Relaxed structures from a DFT study of WCl5 adsorbed on chlorinated rutile TiO2(110), with 2.6 terminal Cl and 2.6 bridging Cl per nm²

They can include metastable forms and reference structures, such as a clean host or a free molecule. Learned potentials proposed many of the starting structures, and made any amorphous part.

A slab (Cl11H12O75Ti36W, net moment 1 μB), relaxed in r2SCAN+rVV10 with the first 54 atoms held:
135
Lattice="10.9719 0 0 3.3121 10.4601 0 0 0 32" pbc="T T F"
H 0.694 0.504 5
H 3.074 2.247 5
H 5.455 3.991 5
H 7.835 5.734 5
H 10.216 7.477 5
H 12.597 9.221 5
H 6.2 1.511 5.433
O 2.484 1.582 5.391
O 4.865 3.325 5.391
H 8.581 3.255 5.433
H 10.962 4.998 5.433
O 7.245 5.068 5.391
H 2.371 6.741 5.433
O 9.626 6.812 5.391
H 4.751 8.485 5.433
O 12.007 8.555 5.391
H 7.132 10.228 5.433
O 3.415 10.299 5.391
O 6.676 0.872 6.001
O 9.057 2.615 6.001
O 11.438 4.358 6.001
O 2.846 6.102 6.001
O 5.227 7.845 6.001
O 7.608 9.588 6.001
Ti 0 0 7.27
Ti 5.486 0 7.27
O 9.032 0.152 7.27
O 4.321 1.591 7.27
Ti 2.381 1.743 7.27
Ti 7.867 1.743 7.27
O 11.413 1.895 7.27
O 6.701 3.335 7.27
Ti 4.761 3.487 7.27
Ti 10.247 3.487 7.27
O 2.821 3.639 7.27
O 9.082 5.078 7.27
Ti 1.656 5.23 7.27
Ti 7.142 5.23 7.27
O 5.202 5.382 7.27
O 11.463 6.821 7.27
Ti 4.037 6.973 7.27
Ti 9.523 6.973 7.27
O 7.583 7.125 7.27
O 2.871 8.565 7.27
Ti 6.417 8.717 7.27
Ti 11.903 8.717 7.27
O 9.963 8.869 7.27
O 5.252 10.308 7.27
O 6.676 0.872 8.538
O 9.057 2.615 8.538
O 11.438 4.358 8.538
O 2.846 6.102 8.538
O 5.227 7.845 8.538
O 7.608 9.588 8.538
O 2.422 1.744 9.295
O 4.766 3.457 9.293
O 7.167 5.217 9.272
O 9.558 6.978 9.297
O 11.905 8.698 9.298
O 3.331 10.45 9.274
Ti 8.359 6.102 10.421
Ti 13.109 9.57 10.421
O 8.629 0.709 10.53
Ti 1.289 0.913 10.474
O 10.999 2.45 10.525
O 7.136 2.751 10.545
O 2.419 4.202 10.536
Ti 5.895 4.296 10.468
O 9.505 4.494 10.541
O 4.802 5.945 10.521
O 11.892 6.248 10.538
O 7.189 7.686 10.527
O 3.301 7.992 10.538
O 9.566 9.433 10.547
Ti 7.618 9.575 10.536
O 5.689 9.729 10.537
Ti 6.688 0.857 10.567
O 4.765 1.008 10.572
Ti 9.079 2.609 10.555
Ti 11.461 4.348 10.591
Ti 2.865 6.089 10.556
Ti 10.739 7.827 10.626
Ti 3.587 2.61 10.725
Ti 5.239 7.832 10.656
O 2.377 1.717 11.834
O 4.798 3.499 11.833
O 7.163 5.229 11.763
O 9.535 6.963 11.847
O 3.316 10.45 11.772
O 11.919 8.719 11.855
O 11.47 4.354 12.489
O 2.858 6.093 12.489
O 5.247 7.835 12.539
O 7.614 9.559 12.51
O 6.715 0.861 12.573
O 9.071 2.586 12.551
Ti 7.154 5.222 13.531
Ti 3.339 10.444 13.541
Ti 7.884 1.757 13.678
O 11.416 1.855 13.815
O 6.747 3.346 13.828
Ti 10.402 3.558 13.849
O 9.079 5.054 13.783
O 5.258 5.391 13.79
Ti 3.936 6.904 13.806
Ti 9.569 6.93 13.784
O 7.583 7.077 13.835
O 2.896 8.584 13.824
Ti 6.491 8.714 13.835
Ti 11.895 8.738 13.785
O 5.227 10.27 13.819
O 9.071 0.153 13.856
O 4.336 1.596 13.863
O 2.858 3.592 13.858
Ti 1.712 5.205 13.944
O 11.466 6.837 13.863
O 9.983 8.842 13.871
Ti 8.684 10.407 13.88
Ti 2.38 1.707 14.046
Ti 4.782 3.515 14.032
O 11.482 4.352 15.013
O 2.879 6.086 15.002
O 7.595 9.561 15.006
Cl 6.662 0.862 15.612
Cl 9.12 2.649 15.633
Cl 5.235 7.821 15.665
Cl 2.255 1.605 16.247
Cl 4.882 3.696 16.235
Cl 9.335 6.664 16.25
Cl 12.134 8.799 16.298
Cl 12.178 5.836 17.631
Cl 9.356 9.314 18.028
W 10.82 7.586 18.057
Cl 9.618 6.425 19.59
Cl 12.163 8.529 19.613

A slab (Cl11H12O75Ti36W, net moment 1 μB), relaxed in r2SCAN+rVV10 with the first 54 atoms held:
135
Lattice="10.9719 0 0 3.3121 10.4601 0 0 0 32" pbc="T T F"
H 0.694 0.504 5
H 3.074 2.247 5
H 5.455 3.991 5
H 7.835 5.734 5
H 10.216 7.477 5
H 12.597 9.221 5
H 6.2 1.511 5.433
O 2.484 1.582 5.391
O 4.865 3.325 5.391
H 8.581 3.255 5.433
H 10.962 4.998 5.433
O 7.245 5.068 5.391
H 2.371 6.741 5.433
O 9.626 6.812 5.391
H 4.751 8.485 5.433
O 12.007 8.555 5.391
H 7.132 10.228 5.433
O 3.415 10.299 5.391
O 6.676 0.872 6.001
O 9.057 2.615 6.001
O 11.438 4.358 6.001
O 2.846 6.102 6.001
O 5.227 7.845 6.001
O 7.608 9.588 6.001
Ti 0 0 7.27
Ti 5.486 0 7.27
O 9.032 0.152 7.27
O 4.321 1.591 7.27
Ti 2.381 1.743 7.27
Ti 7.867 1.743 7.27
O 11.413 1.895 7.27
O 6.701 3.335 7.27
Ti 4.761 3.487 7.27
Ti 10.247 3.487 7.27
O 2.821 3.639 7.27
O 9.082 5.078 7.27
Ti 1.656 5.23 7.27
Ti 7.142 5.23 7.27
O 5.202 5.382 7.27
O 11.463 6.821 7.27
Ti 4.037 6.973 7.27
Ti 9.523 6.973 7.27
O 7.583 7.125 7.27
O 2.871 8.565 7.27
Ti 6.417 8.717 7.27
Ti 11.903 8.717 7.27
O 9.963 8.869 7.27
O 5.252 10.308 7.27
O 6.676 0.872 8.538
O 9.057 2.615 8.538
O 11.438 4.358 8.538
O 2.846 6.102 8.538
O 5.227 7.845 8.538
O 7.608 9.588 8.538
O 2.413 1.737 9.3
O 4.766 3.453 9.287
O 7.166 5.217 9.266
O 9.561 6.976 9.287
O 11.915 8.706 9.293
O 3.338 10.451 9.279
Ti 5.917 4.309 10.435
Ti 13.104 9.571 10.409
O 8.628 0.708 10.533
Ti 1.284 0.911 10.496
O 10.999 2.45 10.527
Ti 9.077 2.615 10.544
O 7.14 2.749 10.549
O 2.419 4.2 10.529
O 9.505 4.487 10.543
O 4.801 5.946 10.517
Ti 2.857 6.096 10.53
Ti 8.381 6.125 10.463
O 11.892 6.242 10.536
O 7.182 7.691 10.521
O 3.303 7.989 10.536
O 9.565 9.437 10.545
Ti 7.618 9.587 10.512
O 5.691 9.731 10.544
Ti 6.696 0.85 10.583
O 4.765 1.006 10.57
Ti 11.465 4.341 10.592
Ti 5.24 7.828 10.635
Ti 10.698 7.797 10.648
Ti 3.596 2.619 10.717
O -0.001 0 11.801
O 2.388 1.723 11.845
O 4.803 3.502 11.822
O 7.163 5.223 11.751
O 9.514 6.969 11.814
O 11.928 8.71 11.849
O 11.469 4.336 12.495
O 2.843 6.083 12.473
O 5.237 7.842 12.537
O 7.627 9.567 12.511
O 6.723 0.849 12.584
O 9.088 2.561 12.565
Ti 7.167 5.223 13.517
Ti 3.337 10.446 13.591
Ti 7.907 1.736 13.681
Ti 3.941 6.865 13.742
Ti 11.921 8.687 13.718
O 4.381 1.6 13.845
O 6.759 3.335 13.795
O 2.878 3.603 13.835
O 9.08 5.062 13.779
O 5.266 5.404 13.759
O 11.441 6.811 13.833
O 7.545 7.082 13.818
O 2.906 8.568 13.806
Ti 6.495 8.762 13.756
O 5.241 10.277 13.831
O 9.055 0.123 13.884
O 11.436 1.865 13.865
Ti 10.405 3.564 13.855
Ti 1.691 5.216 13.946
O 10.002 8.844 13.885
Ti 8.722 10.386 13.927
Ti 2.412 1.742 14.013
Ti 4.813 3.497 13.984
Ti 9.521 6.939 14.029
O 11.48 4.356 15.031
O 2.883 6.08 14.979
O 7.582 9.546 14.998
Cl 9.064 2.707 15.638
Cl 6.68 0.796 15.675
Cl 5.171 7.807 15.728
Cl 2.515 1.728 16.228
Cl 4.996 3.752 16.195
Cl 9.308 6.818 16.234
Cl 12.127 8.34 16.331
Cl 10.974 0.082 16.393
W 3.192 8.63 17.626
Cl 3.271 6.438 17.967
Cl 5.07 9.19 18.77
Cl 12.841 9.287 19.296

A slab (Cl11H12O75Ti36W, net moment 1 μB), relaxed in r2SCAN+rVV10 with the first 54 atoms held:
135
Lattice="10.9719 0 0 3.3121 10.4601 0 0 0 32" pbc="T T F"
H 0.694 0.504 5
H 3.074 2.247 5
H 5.455 3.991 5
H 7.835 5.734 5
H 10.216 7.477 5
H 12.597 9.221 5
H 6.2 1.511 5.433
O 2.484 1.582 5.391
O 4.865 3.325 5.391
H 8.581 3.255 5.433
H 10.962 4.998 5.433
O 7.245 5.068 5.391
H 2.371 6.741 5.433
O 9.626 6.812 5.391
H 4.751 8.485 5.433
O 12.007 8.555 5.391
H 7.132 10.228 5.433
O 3.415 10.299 5.391
O 6.676 0.872 6.001
O 9.057 2.615 6.001
O 11.438 4.358 6.001
O 2.846 6.102 6.001
O 5.227 7.845 6.001
O 7.608 9.588 6.001
Ti 0 0 7.27
Ti 5.486 0 7.27
O 9.032 0.152 7.27
O 4.321 1.591 7.27
Ti 2.381 1.743 7.27
Ti 7.867 1.743 7.27
O 11.413 1.895 7.27
O 6.701 3.335 7.27
Ti 4.761 3.487 7.27
Ti 10.247 3.487 7.27
O 2.821 3.639 7.27
O 9.082 5.078 7.27
Ti 1.656 5.23 7.27
Ti 7.142 5.23 7.27
O 5.202 5.382 7.27
O 11.463 6.821 7.27
Ti 4.037 6.973 7.27
Ti 9.523 6.973 7.27
O 7.583 7.125 7.27
O 2.871 8.565 7.27
Ti 6.417 8.717 7.27
Ti 11.903 8.717 7.27
O 9.963 8.869 7.27
O 5.252 10.308 7.27
O 6.676 0.872 8.538
O 9.057 2.615 8.538
O 11.438 4.358 8.538
O 2.846 6.102 8.538
O 5.227 7.845 8.538
O 7.608 9.588 8.538
O 2.422 1.744 9.295
O 4.767 3.456 9.293
O 7.167 5.216 9.272
O 9.559 6.978 9.296
O 11.905 8.698 9.298
O 3.331 10.45 9.274
Ti 8.359 6.104 10.42
Ti 13.109 9.571 10.42
O 8.629 0.709 10.529
Ti 1.289 0.914 10.473
O 10.999 2.45 10.525
O 7.136 2.75 10.545
O 2.419 4.202 10.535
Ti 5.895 4.296 10.468
O 9.505 4.494 10.54
O 4.802 5.945 10.52
O 11.892 6.248 10.538
O 7.189 7.685 10.526
O 3.301 7.992 10.538
O 9.566 9.433 10.546
Ti 7.619 9.575 10.536
O 5.69 9.729 10.537
Ti 6.69 0.857 10.567
O 4.766 1.007 10.572
Ti 9.079 2.611 10.554
Ti 11.463 4.348 10.59
Ti 2.867 6.089 10.556
Ti 10.741 7.826 10.625
Ti 3.588 2.61 10.725
Ti 5.239 7.834 10.655
O 2.378 1.717 11.833
O 4.798 3.499 11.832
O 7.163 5.229 11.762
O 9.535 6.963 11.846
O 3.316 10.45 11.771
O 11.919 8.719 11.854
O 11.471 4.353 12.489
O 2.858 6.093 12.488
O 5.247 7.835 12.539
O 7.614 9.558 12.51
O 6.715 0.86 12.573
O 9.072 2.585 12.551
Ti 7.155 5.221 13.531
Ti 3.339 10.445 13.541
Ti 7.884 1.757 13.677
O 11.416 1.855 13.815
O 6.747 3.345 13.827
Ti 10.402 3.559 13.847
O 9.08 5.053 13.781
O 5.258 5.39 13.79
Ti 3.937 6.904 13.805
Ti 9.568 6.932 13.782
O 7.583 7.077 13.835
O 2.896 8.584 13.823
Ti 6.492 8.714 13.834
Ti 11.896 8.737 13.784
O 5.227 10.27 13.818
O 9.071 0.153 13.855
O 4.336 1.596 13.862
O 2.858 3.592 13.858
Ti 1.711 5.206 13.944
O 11.466 6.837 13.861
O 9.983 8.841 13.871
Ti 8.684 10.407 13.88
Ti 2.38 1.707 14.044
Ti 4.781 3.516 14.032
O 11.482 4.351 15.013
O 2.879 6.086 15.002
O 7.595 9.561 15.005
Cl 6.662 0.861 15.611
Cl 9.12 2.648 15.633
Cl 5.234 7.821 15.665
Cl 2.255 1.604 16.246
Cl 4.882 3.695 16.235
Cl 9.336 6.661 16.248
Cl 12.135 8.799 16.296
Cl 12.18 5.835 17.628
Cl 9.357 9.312 18.025
W 10.821 7.584 18.054
Cl 9.619 6.421 19.586
Cl 12.164 8.527 19.61
